Relaxed surfaces of TiAl2Si (P42/mmc)

Miller indices refer to the conventional cell with roughly a = 3.8 Å, c = 8.3 Å. A slab's termination, or an adsorbate's site, needn't be the most stable one. Unless it was free, the lattice is the bulk crystal's, which may come from another functional.

A (112) slab (20 Al, 10 Si and 10 Ti atoms), relaxed in r2SCAN:
40
Lattice="5.3197 0 0 0 9.8218 0 0 0 23.6438" pbc="T T F"
Al 3.981 4.112 7.025
Al 3.999 9.023 7.025
Al 2.69 1.685 7.264
Al 5.289 6.596 7.264
Si 0.093 1.757 7.378
Ti 1.321 4.129 7.404
Si 2.567 6.668 7.378
Ti 1.339 9.04 7.404
Si 2.648 0.266 9.567
Al 5.288 0.254 9.554
Al 1.348 2.656 9.56
Ti 4.002 2.735 9.573
Si 0.012 5.177 9.567
Al 2.692 5.165 9.554
Al 1.312 7.567 9.56
Ti 3.978 7.646 9.573
Ti 1.33 1.309 11.822
Al 3.99 1.309 11.822
Al 0.019 3.765 11.822
Si 2.666 3.765 11.822
Ti 1.33 6.22 11.822
Al 3.99 6.22 11.822
Al 2.64 8.676 11.822
Si 5.313 8.676 11.822
Si 0.012 2.353 14.077
Al 2.692 2.365 14.09
Ti 4.002 4.794 14.071
Al 1.348 4.873 14.083
Si 2.648 7.264 14.077
Al 5.288 7.276 14.09
Ti 3.978 9.705 14.071
Al 1.312 9.784 14.083
Ti 1.321 3.4 16.24
Ti 1.339 8.311 16.24
Si 2.567 0.862 16.265
Si 0.093 5.773 16.265
Al 5.289 0.934 16.38
Al 2.69 5.845 16.38
Al 3.981 3.417 16.618
Al 3.999 8.328 16.618

A (111) slab (40 Al, 20 Si and 20 Ti atoms), relaxed in r2SCAN:
80
Lattice="5.3197 0 0 0 17.3485 0 0 0 27.3587" pbc="T T F"
Al 2.618 5.657 7.464
Si 5.284 5.678 7.517
Al 1.346 3.265 7.761
Al 3.895 12.054 7.789
Ti 4.012 3.445 8.12
Ti 1.22 12.087 8.076
Al 0.031 1.079 8.545
Al 2.581 9.785 8.562
Si 5.314 9.868 8.633
Si 2.772 1.16 8.651
Al 3.987 7.514 8.904
Al 1.383 16.075 8.969
Ti 1.322 7.345 9.21
Ti 4.05 16.123 9.335
Si 0.001 13.774 9.688
Al 2.666 13.759 9.695
Al 0.022 5.003 9.931
Si 2.686 5.008 9.945
Al 1.305 11.337 10.542
Al 4.021 2.592 10.562
Ti 1.355 2.662 10.57
Ti 3.954 11.342 10.553
Si 0.017 0.31 11.148
Al 2.659 0.295 11.15
Si 2.663 9.001 11.121
Al 5.29 8.976 11.109
Al 3.99 15.241 11.747
Ti 1.333 15.323 11.748
Al 1.326 6.616 11.76
Ti 3.981 6.633 11.756
Si 2.666 12.946 12.332
Al 0.004 12.94 12.355
Si 0.011 4.239 12.467
Al 2.674 4.239 12.451
Al 3.982 10.553 13.047
Al 1.34 1.865 13.077
Ti 3.999 1.882 13.096
Ti 1.318 10.555 13.057
Al 2.646 8.192 13.679
Si 5.318 8.192 13.679
Si 2.672 16.866 13.679
Al 5.315 16.866 13.679
Ti 1.318 5.829 14.301
Al 3.982 5.831 14.311
Al 1.34 14.519 14.282
Ti 3.999 14.502 14.262
Si 0.011 12.145 14.892
Al 2.674 12.145 14.907
Al 0.004 3.444 15.004
Si 2.666 3.438 15.026
Ti 1.333 1.061 15.611
Al 3.99 1.143 15.612
Al 1.326 9.769 15.599
Ti 3.981 9.751 15.603
Si 2.663 7.383 16.238
Si 0.017 16.074 16.211
Al 2.659 16.089 16.209
Al 5.29 7.408 16.25
Al 1.305 5.047 16.817
Ti 3.954 5.042 16.806
Ti 1.355 13.722 16.789
Al 4.021 13.793 16.796
Al 0.022 11.381 17.428
Si 2.686 11.376 17.414
Si 0.001 2.61 17.671
Al 2.666 2.625 17.664
Ti 4.05 0.261 18.023
Ti 1.322 9.039 18.148
Al 1.383 0.309 18.39
Al 3.987 8.87 18.455
Si 5.314 6.516 18.726
Si 2.772 15.224 18.708
Al 2.581 6.599 18.797
Al 0.031 15.305 18.813
Ti 4.012 12.939 19.239
Ti 1.22 4.297 19.282
Al 3.895 4.33 19.57
Al 1.346 13.119 19.598
Si 5.284 10.706 19.841
Al 2.618 10.727 19.895

A (113) slab (48 Al, 24 Si and 24 Ti atoms), relaxed in r2SCAN:
96
Lattice="5.3197 0 0 0 22.9645 0 0 0 26.1756" pbc="T T F"
Al 2.712 1.628 7.339
Si 0.012 1.743 7.343
Al 3.981 4.017 7.612
Al 1.323 15.658 7.82
Ti 3.98 15.477 7.94
Ti 1.32 3.91 7.957
Al 2.689 17.892 8.164
Al 5.299 6.312 8.27
Si 5.231 17.847 8.341
Si 2.569 6.342 8.406
Al 3.981 8.659 8.48
Al 1.338 20.195 8.451
Ti 4.013 20.178 8.829
Ti 1.322 8.633 8.881
Al 0.026 22.598 8.957
Al 2.654 10.976 9.192
Si 2.732 22.602 9.189
Si 0.095 11.045 9.3
Al 4.005 13.233 9.296
Al 1.34 1.955 9.687
Ti 1.338 13.487 9.67
Ti 4.005 2.097 9.782
Al 2.681 4.447 10.244
Si 2.669 15.921 10.191
Al 5.296 15.861 10.23
Si 0.004 4.456 10.259
Al 3.965 18.258 10.631
Al 1.301 6.781 10.717
Ti 3.965 6.864 10.745
Ti 1.308 18.335 10.67
Al 2.624 20.719 11.102
Si 5.301 20.741 11.111
Si 2.634 9.246 11.199
Al 5.277 9.24 11.177
Al 4.011 0.117 11.52
Ti 1.344 0.171 11.606
Al 1.342 11.641 11.616
Ti 4.001 11.662 11.645
Si 2.677 2.61 12.138
Si 0.023 14.054 12.115
Al 2.708 14.065 12.065
Al 0.027 2.588 12.158
Al 1.321 16.479 12.592
Ti 3.98 16.48 12.599
Ti 1.325 4.998 12.665
Al 3.986 5.015 12.654
Si 2.638 18.901 13.048
Al 5.287 18.906 13.041
Al 2.627 7.419 13.135
Si 5.297 7.423 13.128
Al 1.326 21.31 13.522
Ti 3.985 21.326 13.511
Ti 1.32 9.844 13.577
Al 3.981 9.845 13.584
Si 0.017 0.749 14.038
Al 2.687 0.772 14.018
Al 0.048 12.259 14.111
Si 2.683 12.27 14.061
Ti 1.341 14.662 14.531
Ti 4.004 3.189 14.57
Al 4.002 14.683 14.559
Al 1.351 3.242 14.656
Al 2.617 17.085 14.998
Si 5.294 17.078 14.977
Si 2.642 5.583 15.065
Al 5.283 5.605 15.074
Ti 1.305 19.46 15.43
Ti 3.968 7.99 15.505
Al 1.305 8.066 15.545
Al 3.961 19.543 15.458
Al 2.636 10.463 15.946
Al 0.021 21.877 15.932
Si 2.664 21.868 15.917
Si 0.009 10.403 15.984
Ti 1.345 1.262 16.394
Al 4 1.405 16.489
Ti 3.997 12.837 16.506
Al 1.345 13.092 16.88
Si 2.755 15.279 16.876
Si 0.072 3.722 16.987
Al 5.314 15.348 16.984
Al 2.686 3.726 17.219
Ti 1.353 6.146 17.347
Ti 3.982 17.691 17.294
Al 3.998 6.13 17.725
Al 1.321 17.665 17.696
Si 2.572 8.477 17.834
Si 5.229 19.982 17.77
Al 2.639 20.012 17.906
Al 0.03 8.432 18.012
Ti 1.32 10.847 18.236
Ti 3.98 22.414 18.219
Al 3.983 10.666 18.356
Al 1.322 22.308 18.564
Si 2.672 1.617 18.832
Al 0.052 1.732 18.837

A (001) slab (8 Al, 4 Si and 4 Ti atoms), relaxed in r2SCAN with the first 8 atoms held:
16
Lattice="3.7616 0 0 0 3.7616 0 0 0 29.1487" pbc="T T F"
Si 0 0 11.478
Al 1.881 1.881 11.478
Ti 1.881 0 13.542
Al 0 1.881 13.542
Si 0 0 15.606
Al 1.881 1.881 15.606
Al 1.881 0 17.67
Ti 0 1.881 17.67
Al 1.881 1.881 7.28
Si 0 0 7.373
Al 1.881 0 9.323
Ti 0 1.881 9.416
Si 0 0 19.787
Al 1.881 1.881 19.792
Ti 1.881 0 21.741
Al 0 1.881 22.161

A (112) slab (16 Al, 8 Si and 8 Ti atoms), relaxed in RPBE:
32
Lattice="5.3916 0 0 0 9.9579 0 0 0 21.4994" pbc="T T F"
Al 4.023 4.222 7.024
Al 4.064 9.201 7.024
Al 2.721 1.725 7.271
Al 5.366 6.704 7.271
Si 0.099 1.788 7.396
Ti 1.328 4.2 7.439
Si 2.597 6.767 7.396
Ti 1.368 9.179 7.439
Si 2.683 0.279 9.6
Al 5.354 0.27 9.6
Al 1.377 2.702 9.63
Ti 4.069 2.796 9.571
Al 2.733 5.249 9.6
Si 0.013 5.258 9.6
Al 1.319 7.681 9.63
Ti 4.018 7.775 9.571
Ti 1.322 1.323 11.928
Al 4.015 1.417 11.87
Al 0.037 3.849 11.9
Si 2.709 3.841 11.899
Ti 1.374 6.302 11.928
Al 4.073 6.396 11.87
Al 2.658 8.828 11.9
Si 5.378 8.82 11.899
Si 5.292 2.331 14.104
Ti 4.024 4.898 14.061
Si 2.795 7.31 14.104
Ti 4.063 9.877 14.061
Al 2.67 2.394 14.228
Al 0.025 7.373 14.228
Al 1.328 4.876 14.476
Al 1.368 9.855 14.476

A (112) slab with H added as an adsorbate (32 Al, 1 H, 16 Si and 16 Ti atoms), relaxed in RPBE with the first 32 atoms held:
65
Lattice="-10.7833 0 0 -5.3916 -9.9579 0 0 0 21.4994" pbc="T T F"
Al -12.151 -5.736 5.774
Al -6.76 -5.736 5.774
Al -6.719 -0.757 5.774
Al -1.328 -0.757 5.774
Al -13.454 -8.232 6.021
Al -8.062 -8.232 6.021
Al -10.809 -3.253 6.021
Al -5.417 -3.253 6.021
Si -10.684 -8.17 6.146
Si -5.292 -8.17 6.146
Si -8.187 -3.191 6.146
Si -2.795 -3.191 6.146
Ti -9.455 -5.758 6.189
Ti -4.063 -5.758 6.189
Ti -9.416 -0.779 6.189
Ti -4.024 -0.779 6.189
Si -13.492 -9.679 8.35
Al -10.821 -9.688 8.35
Si -8.101 -9.679 8.35
Al -5.429 -9.688 8.35
Ti -12.106 -7.162 8.321
Ti -6.714 -7.162 8.321
Si -10.77 -4.7 8.35
Al -8.05 -4.709 8.35
Si -5.378 -4.7 8.35
Al -2.658 -4.709 8.35
Ti -6.765 -2.183 8.321
Ti -1.374 -2.183 8.321
Al -9.406 -7.256 8.38
Al -4.015 -7.256 8.38
Al -9.464 -2.277 8.38
Al -4.073 -2.277 8.38
Al -12.144 -8.549 10.619
Al -6.751 -8.54 10.617
Si -13.458 -6.128 10.638
Al -10.745 -6.12 10.644
Si -8.056 -6.13 10.637
Al -5.342 -6.106 10.645
Al -12.109 -3.578 10.607
Al -6.715 -3.565 10.624
Si -10.804 -1.122 10.614
Si -5.407 -1.141 10.646
Al -2.728 -1.133 10.65
Ti -14.835 -8.622 10.679
Ti -9.446 -8.642 10.67
Ti -9.427 -3.668 10.708
Ti -4.014 -3.653 10.682
Al -8.131 -1.132 10.667
Si -10.839 -7.654 12.846
Si -5.462 -7.614 12.85
Ti -6.732 -5.063 12.813
Ti -12.094 -5.024 12.831
Ti -6.708 -0.078 12.818
Ti -1.308 -0.068 12.8
Si -7.989 -2.652 12.87
Si -2.582 -2.637 12.868
Al -10.743 -2.487 12.878
Al -8.079 -7.599 12.987
Al -13.468 -7.535 12.986
Al -5.356 -2.582 12.975
Al -9.424 -5.204 13.142
Al -4.025 -5.062 13.234
Al -4.003 -0.115 13.226
Al -9.398 -0.043 13.258
H -10.752 -4.505 14.134

A (112) slab with N added as an adsorbate (32 Al, 1 N, 16 Si and 16 Ti atoms), relaxed in RPBE with the first 32 atoms held:
65
Lattice="-10.7833 0 0 -5.3916 -9.9579 0 0 0 21.4994" pbc="T T F"
Al -12.151 -5.736 5.774
Al -6.76 -5.736 5.774
Al -6.719 -0.757 5.774
Al -1.328 -0.757 5.774
Al -13.454 -8.232 6.021
Al -8.062 -8.232 6.021
Al -10.809 -3.253 6.021
Al -5.417 -3.253 6.021
Si -10.684 -8.17 6.146
Si -5.292 -8.17 6.146
Si -8.187 -3.191 6.146
Si -2.795 -3.191 6.146
Ti -9.455 -5.758 6.189
Ti -4.063 -5.758 6.189
Ti -9.416 -0.779 6.189
Ti -4.024 -0.779 6.189
Si -13.492 -9.679 8.35
Al -10.821 -9.688 8.35
Si -8.101 -9.679 8.35
Al -5.429 -9.688 8.35
Ti -12.106 -7.162 8.321
Ti -6.714 -7.162 8.321
Si -10.77 -4.7 8.35
Al -8.05 -4.709 8.35
Si -5.378 -4.7 8.35
Al -2.658 -4.709 8.35
Ti -6.765 -2.183 8.321
Ti -1.374 -2.183 8.321
Al -9.406 -7.256 8.38
Al -4.015 -7.256 8.38
Al -9.464 -2.277 8.38
Al -4.073 -2.277 8.38
Al -12.174 -8.547 10.606
Al -6.772 -8.532 10.624
Si -13.466 -6.121 10.644
Al -10.754 -6.105 10.621
Si -8.076 -6.123 10.645
Al -5.356 -6.103 10.646
Al -12.103 -3.557 10.619
Al -6.708 -3.543 10.632
Si -5.41 -1.159 10.614
Si -10.798 -1.144 10.64
Ti -14.855 -8.639 10.688
Ti -9.478 -8.639 10.703
Ti -9.407 -3.669 10.664
Ti -4.02 -3.643 10.701
Al -8.128 -1.137 10.662
Al -2.737 -1.129 10.662
Si -10.881 -7.53 12.791
Ti -12.143 -5.065 12.798
Ti -6.774 -5.071 12.802
Si -8.043 -2.722 12.832
Si -2.567 -2.667 12.845
Ti -1.26 -0.085 12.801
Si -5.471 -7.622 12.854
Ti -6.601 -0.09 12.865
Al -13.49 -7.571 12.995
Al -8.085 -7.561 12.996
Al -10.738 -2.598 12.978
Al -9.458 -5.089 13.219
Al -4.065 -5.139 13.225
Al -5.391 -2.707 13.153
Al -9.342 -0.137 13.257
Al -3.837 -0.15 13.32
N -5.365 -0.999 13.95

A (112) slab with N added as an adsorbate (32 Al, 1 N, 16 Si and 16 Ti atoms), relaxed in RPBE with the first 32 atoms held:
65
Lattice="-10.7833 0 0 -5.3916 -9.9579 0 0 0 21.4994" pbc="T T F"
Al -12.151 -5.736 5.774
Al -6.76 -5.736 5.774
Al -6.719 -0.757 5.774
Al -1.328 -0.757 5.774
Al -13.454 -8.232 6.021
Al -8.062 -8.232 6.021
Al -10.809 -3.253 6.021
Al -5.417 -3.253 6.021
Si -10.684 -8.17 6.146
Si -5.292 -8.17 6.146
Si -8.187 -3.191 6.146
Si -2.795 -3.191 6.146
Ti -9.455 -5.758 6.189
Ti -4.063 -5.758 6.189
Ti -9.416 -0.779 6.189
Ti -4.024 -0.779 6.189
Si -13.492 -9.679 8.35
Al -10.821 -9.688 8.35
Si -8.101 -9.679 8.35
Al -5.429 -9.688 8.35
Ti -12.106 -7.162 8.321
Ti -6.714 -7.162 8.321
Si -10.77 -4.7 8.35
Al -8.05 -4.709 8.35
Si -5.378 -4.7 8.35
Al -2.658 -4.709 8.35
Ti -6.765 -2.183 8.321
Ti -1.374 -2.183 8.321
Al -9.406 -7.256 8.38
Al -4.015 -7.256 8.38
Al -9.464 -2.277 8.38
Al -4.073 -2.277 8.38
Ti -14.847 -8.642 10.645
Al -12.151 -8.544 10.617
Al -6.759 -8.523 10.634
Si -13.455 -6.127 10.649
Al -10.746 -6.112 10.649
Si -8.09 -6.132 10.635
Al -12.096 -3.564 10.609
Si -10.806 -1.137 10.633
Al -8.125 -1.124 10.627
Si -5.408 -1.138 10.643
Al -2.735 -1.125 10.64
Ti -9.454 -8.633 10.685
Al -5.333 -6.109 10.677
Ti -9.41 -3.651 10.668
Ti -4.01 -3.646 10.692
Al -6.705 -3.549 10.662
Ti -12.13 -5.071 12.793
Si -8.028 -2.574 12.804
Si -2.591 -2.631 12.803
Ti -6.727 -0.099 12.795
Ti -1.334 -0.094 12.804
Si -5.438 -7.673 12.861
Si -10.876 -7.628 12.87
Ti -6.689 -5.005 12.924
Al -13.506 -7.595 12.973
Al -8.08 -7.569 13.013
Al -10.763 -2.596 12.976
Al -9.447 -5.106 13.229
Al -5.356 -2.544 13.159
Al -9.425 -0.116 13.191
Al -4.027 -0.069 13.239
Al -3.965 -5.167 13.371
N -5.42 -4.227 14.058
